Relaxed structures: Fm-3m Pt(110) on C2/c BiO2(100)

8 cells of Pt(110) on 3 of BiO2(100), with [1-10] along [001]; the film is strained by −0.1% and −1.6% in the plane and +1.6% along its normal. The learned potential PET-MAD placed the film on the substrate, for up to three pairs of terminations. DFT then relaxed up to 6 Å on each side of the interface, with the rest of the substrate held and the rest of the film rigid, and the same atoms of each slab alone.

The interface (Bi48O96Pt72), relaxed in r2SCAN+rVV10:
216
Lattice="0 5.5623 0 -15.4957 0 0 0 0 50.4" pbc="T T F"
Bi -11.799 1.939 7.474
Bi -6.634 1.939 7.474
Bi -1.468 1.939 7.474
O -10.861 3.796 7.943
O -5.696 3.796 7.943
O -0.531 3.796 7.943
O -15.094 1.126 8.005
O -9.929 1.126 8.005
O -4.764 1.126 8.005
O -13.138 3.048 8.97
O -7.973 3.048 8.97
O -2.808 3.048 8.97
O -12.486 0.514 9.087
O -7.32 0.514 9.087
O -2.155 0.514 9.087
Bi -14.261 1.476 9.849
Bi -9.096 1.476 9.849
Bi -3.931 1.476 9.849
Bi -11.565 4.289 9.799
Bi -6.4 4.289 9.799
Bi -1.234 4.289 9.799
O -10.652 2.612 10.734
O -5.487 2.612 10.734
O -0.322 2.612 10.734
O -15.114 5.327 10.69
O -9.949 5.327 10.69
O -4.784 5.327 10.69
O -12.466 4.745 11.608
O -7.3 4.745 11.608
O -2.135 4.745 11.608
O -13.372 1.957 11.662
O -8.207 1.957 11.662
O -3.041 1.957 11.662
Bi -11.693 1.066 12.742
Bi -6.528 1.066 12.742
Bi -1.363 1.066 12.742
Bi -14.133 3.847 12.742
Bi -8.968 3.847 12.742
Bi -3.802 3.847 12.742
O -13.351 0.163 13.838
O -8.186 0.163 13.838
O -3.021 0.163 13.838
O -12.475 2.945 13.838
O -7.31 2.945 13.838
O -2.144 2.945 13.838
O -15.162 2.335 14.812
O -9.996 2.335 14.812
O -4.831 2.335 14.812
O -10.665 5.116 14.812
O -5.499 5.116 14.812
O -0.334 5.116 14.812
Bi -14.204 0.657 15.671
Bi -9.039 0.657 15.671
Bi -3.874 0.657 15.671
Bi -11.622 3.438 15.671
Bi -6.457 3.438 15.671
Bi -1.291 3.438 15.671
O -12.579 1.76 16.531
O -7.414 1.76 16.531
O -2.249 1.76 16.531
O -13.247 4.541 16.531
O -8.082 4.541 16.531
O -2.917 4.541 16.531
O -15.057 1.15 17.505
O -9.892 1.15 17.505
O -4.727 1.15 17.505
O -10.769 3.931 17.505
O -5.604 3.931 17.505
O -0.438 3.931 17.505
Bi -11.55 0.247 18.601
Bi -6.385 0.247 18.601
Bi -1.22 0.247 18.601
Bi -14.276 3.028 18.601
Bi -9.111 3.028 18.601
Bi -3.946 3.028 18.601
O -10.769 2.126 19.697
O -5.604 2.126 19.697
O -0.438 2.126 19.697
O -15.057 4.907 19.697
O -9.892 4.907 19.697
O -4.727 4.907 19.697
O -13.247 1.516 20.67
O -8.082 1.516 20.67
O -2.917 1.516 20.67
O -12.579 4.297 20.67
O -7.414 4.297 20.67
O -2.249 4.297 20.67
Bi -11.622 2.619 21.53
Bi -6.457 2.619 21.53
Bi -1.291 2.619 21.53
Bi -14.204 5.4 21.53
Bi -9.039 5.4 21.53
Bi -3.874 5.4 21.53
O -10.665 0.941 22.39
O -5.499 0.941 22.39
O -0.334 0.941 22.39
O -15.162 3.722 22.39
O -9.996 3.722 22.39
O -4.831 3.722 22.39
O -13.351 0.331 23.363
O -8.186 0.331 23.363
O -3.021 0.331 23.363
O -12.475 3.112 23.363
O -7.31 3.112 23.363
O -2.144 3.112 23.363
Bi -14.133 2.209 24.459
Bi -8.968 2.209 24.459
Bi -3.802 2.209 24.459
Bi -11.693 4.991 24.459
Bi -6.528 4.991 24.459
Bi -1.363 4.991 24.459
O -2.233 1.221 25.549
O -12.43 1.328 25.618
O -7.329 1.266 25.626
O -8.136 4.051 25.639
O -2.982 4.056 25.645
O -13.276 4.033 25.675
O -0.343 3.505 26.171
O -15.144 0.717 26.266
O -5.517 3.63 26.369
O -10.709 3.679 26.47
O -9.864 0.932 26.597
O -4.681 0.962 26.721
Bi -1.142 1.883 27.122
Bi -11.449 1.994 27.346
Bi -6.33 1.988 27.255
Bi -14.347 4.612 27.375
Bi -3.842 4.582 27.51
Bi -9.005 4.692 27.48
O -1.804 0.228 28.308
O -2.608 2.787 28.284
O -12.69 0.596 28.357
O -7.306 0.63 28.543
O -7.229 3.279 28.632
O -15.331 2.458 28.678
O -12.462 3.228 28.923
O -10.016 2.365 29.129
Bi -13.886 1.584 29.819
Bi -2.71 1.371 29.92
O -4.679 2.219 29.936
Bi -8.107 1.938 30.037
O -9.635 4.96 30.054
O -3.887 5.1 30.197
Pt -11.113 3.604 30.415
O -14.519 5.014 30.603
Pt -0.743 4.879 31.72
Pt -5.13 2.2 31.828
Pt -8.892 4.881 31.838
Pt -4.93 4.977 31.815
Pt -1.011 2.099 31.851
Pt -12.814 4.875 31.894
Pt -12.612 2.106 31.994
Pt -6.963 0.747 33.074
Pt -6.952 3.566 33.095
Pt -2.924 3.59 33.05
Pt -10.714 0.723 33.217
Pt -2.993 0.78 33.156
Pt -10.763 3.533 33.224
Pt -14.62 0.745 33.344
Pt -14.654 3.471 33.316
Pt -8.796 2.143 34.52
Pt -4.979 2.166 34.516
Pt -1.147 2.153 34.647
Pt -8.799 4.92 34.555
Pt -4.911 4.933 34.553
Pt -1.114 4.929 34.636
Pt -12.666 2.123 34.704
Pt -12.708 4.909 34.714
Pt -10.715 0.749 36.031
Pt -6.887 0.752 35.98
Pt -3.052 0.765 36.02
Pt -10.711 3.525 36.004
Pt -6.876 3.532 35.972
Pt -3.058 3.538 36.012
Pt -14.666 0.752 36.074
Pt -14.67 3.52 36.067
Pt -12.708 2.139 37.438
Pt -8.834 2.139 37.438
Pt -4.96 2.139 37.438
Pt -1.086 2.139 37.438
Pt -12.708 4.921 37.438
Pt -8.834 4.921 37.438
Pt -4.96 4.921 37.438
Pt -1.086 4.921 37.438
Pt -14.645 0.749 38.823
Pt -10.771 0.749 38.823
Pt -6.897 0.749 38.823
Pt -3.023 0.749 38.823
Pt -14.645 3.53 38.823
Pt -10.771 3.53 38.823
Pt -6.897 3.53 38.823
Pt -3.023 3.53 38.823
Pt -12.707 2.139 40.235
Pt -8.834 2.139 40.235
Pt -4.96 2.139 40.235
Pt -1.086 2.139 40.235
Pt -12.707 4.92 40.235
Pt -8.834 4.92 40.235
Pt -4.96 4.92 40.235
Pt -1.086 4.92 40.235
Pt -14.641 0.747 41.732
Pt -10.767 0.747 41.732
Pt -6.893 0.747 41.732
Pt -3.019 0.747 41.732
Pt -14.641 3.529 41.732
Pt -10.767 3.529 41.732
Pt -6.893 3.529 41.732
Pt -3.019 3.529 41.732
Pt -12.703 2.137 42.951
Pt -8.829 2.137 42.951
Pt -4.955 2.137 42.951
Pt -1.081 2.137 42.951
Pt -12.703 4.918 42.951
Pt -8.829 4.918 42.951
Pt -4.955 4.918 42.951
Pt -1.081 4.918 42.951

The strained slab of Fm-3m Pt(110) alone (Pt72), relaxed in r2SCAN+rVV10:
72
Lattice="0 5.5623 0 -15.4957 0 0 0 0 25.6" pbc="T T F"
Pt -12.819 2.116 7.313
Pt -8.945 2.116 7.313
Pt -5.071 2.116 7.313
Pt -1.197 2.116 7.313
Pt -12.819 4.898 7.313
Pt -8.945 4.898 7.313
Pt -5.071 4.898 7.313
Pt -1.197 4.898 7.313
Pt -14.756 0.726 8.526
Pt -10.882 0.726 8.526
Pt -7.008 0.726 8.526
Pt -3.134 0.726 8.526
Pt -14.756 3.507 8.526
Pt -10.882 3.507 8.526
Pt -7.008 3.507 8.526
Pt -3.134 3.507 8.526
Pt -12.82 2.116 10.03
Pt -8.946 2.116 10.03
Pt -5.072 2.116 10.03
Pt -1.198 2.116 10.03
Pt -12.82 4.897 10.03
Pt -8.946 4.897 10.03
Pt -5.072 4.897 10.03
Pt -1.198 4.897 10.03
Pt -14.757 0.726 11.392
Pt -10.883 0.726 11.392
Pt -7.009 0.726 11.392
Pt -3.135 0.726 11.392
Pt -14.757 3.507 11.392
Pt -10.883 3.507 11.392
Pt -7.009 3.507 11.392
Pt -3.135 3.507 11.392
Pt -12.82 2.117 12.808
Pt -8.947 2.117 12.808
Pt -5.073 2.117 12.808
Pt -1.199 2.117 12.808
Pt -12.82 4.898 12.808
Pt -8.947 4.898 12.808
Pt -5.073 4.898 12.808
Pt -1.199 4.898 12.808
Pt -14.758 0.726 14.193
Pt -10.884 0.726 14.193
Pt -7.01 0.726 14.193
Pt -3.136 0.726 14.193
Pt -14.758 3.507 14.193
Pt -10.884 3.507 14.193
Pt -7.01 3.507 14.193
Pt -3.136 3.507 14.193
Pt -12.82 2.117 15.605
Pt -8.946 2.117 15.605
Pt -5.072 2.117 15.605
Pt -1.198 2.117 15.605
Pt -12.82 4.898 15.605
Pt -8.946 4.898 15.605
Pt -5.072 4.898 15.605
Pt -1.198 4.898 15.605
Pt -14.754 0.725 17.102
Pt -10.88 0.725 17.102
Pt -7.006 0.725 17.102
Pt -3.132 0.725 17.102
Pt -14.754 3.506 17.102
Pt -10.88 3.506 17.102
Pt -7.006 3.506 17.102
Pt -3.132 3.506 17.102
Pt -12.815 2.114 18.321
Pt -8.941 2.114 18.321
Pt -5.067 2.114 18.321
Pt -1.194 2.114 18.321
Pt -12.815 4.895 18.321
Pt -8.941 4.895 18.321
Pt -5.067 4.895 18.321
Pt -1.194 4.895 18.321
